Relaxed crystal structures

NaMnCrF6 (P42nm), relaxed in r2SCAN+U:
{"group": "P4_2nm", "cell": {"a": 4.853, "c": 9.619}, "sites": [["Na", "2a", 0, 0, 0], ["Mn", "2a", 0, 0, 0.3302], ["Cr", "2a", 0, 0, 0.6665], ["F", "4c", 0.1802, 0.1802, 0.5134], ["F", "4c", 0.1944, 0.1944, 0.8107], ["F", "4c", 0.2199, 0.2199, 0.1744]]}

AgCoCrF6 (Pc), relaxed in r2SCAN+U:
{"group": "Pc", "cell": {"a": 4.891, "b": 4.988, "c": 10.689, "beta": 116.95}, "sites": [["Ag", "2a", 0, 0.2435, 0], ["Co", "2a", 0.3222, 0.2543, 0.3273], ["Cr", "2a", 0.6623, 0.2497, 0.6671], ["F", "2a", 0.0251, 0.0588, 0.7972], ["F", "2a", 0.3084, 0.3971, 0.5088], ["F", "2a", 0.4327, 0.0431, 0.1888], ["F", "2a", 0.5667, 0.4385, 0.8012], ["F", "2a", 0.6909, 0.1008, 0.5067], ["F", "2a", 0.931, 0.4551, 0.1862]]}

NaMnCrF6 (P-421m), relaxed in r2SCAN+U:
{"group": "P-42_1m", "cell": {"a": 4.798, "c": 9.861}, "sites": [["Na", "2c", 0, 0.5, 0.7511], ["Mn", "2c", 0, 0.5, 0.0808], ["Cr", "2c", 0, 0.5, 0.4251], ["F", "4e", 0.2963, 0.7963, 0.0803], ["F", "4e", 0.2896, 0.7896, 0.4355], ["F", "4e", 0.3183, 0.8183, 0.7159]]}

CrMoF6 (P21/c), relaxed in r2SCAN+U:
{"group": "P2_1/c", "cell": {"a": 7.477, "b": 5.068, "c": 5.448, "beta": 97.21}, "sites": [["Mo", "2a", 0, 0, 0], ["Cr", "2b", 0.5, 0, 0], ["F", "4e", 0.0786, 0.158, 0.3425], ["F", "4e", 0.4389, 0.2835, 0.2101], ["F", "4e", 0.259, 0.87, -0.0251]]}
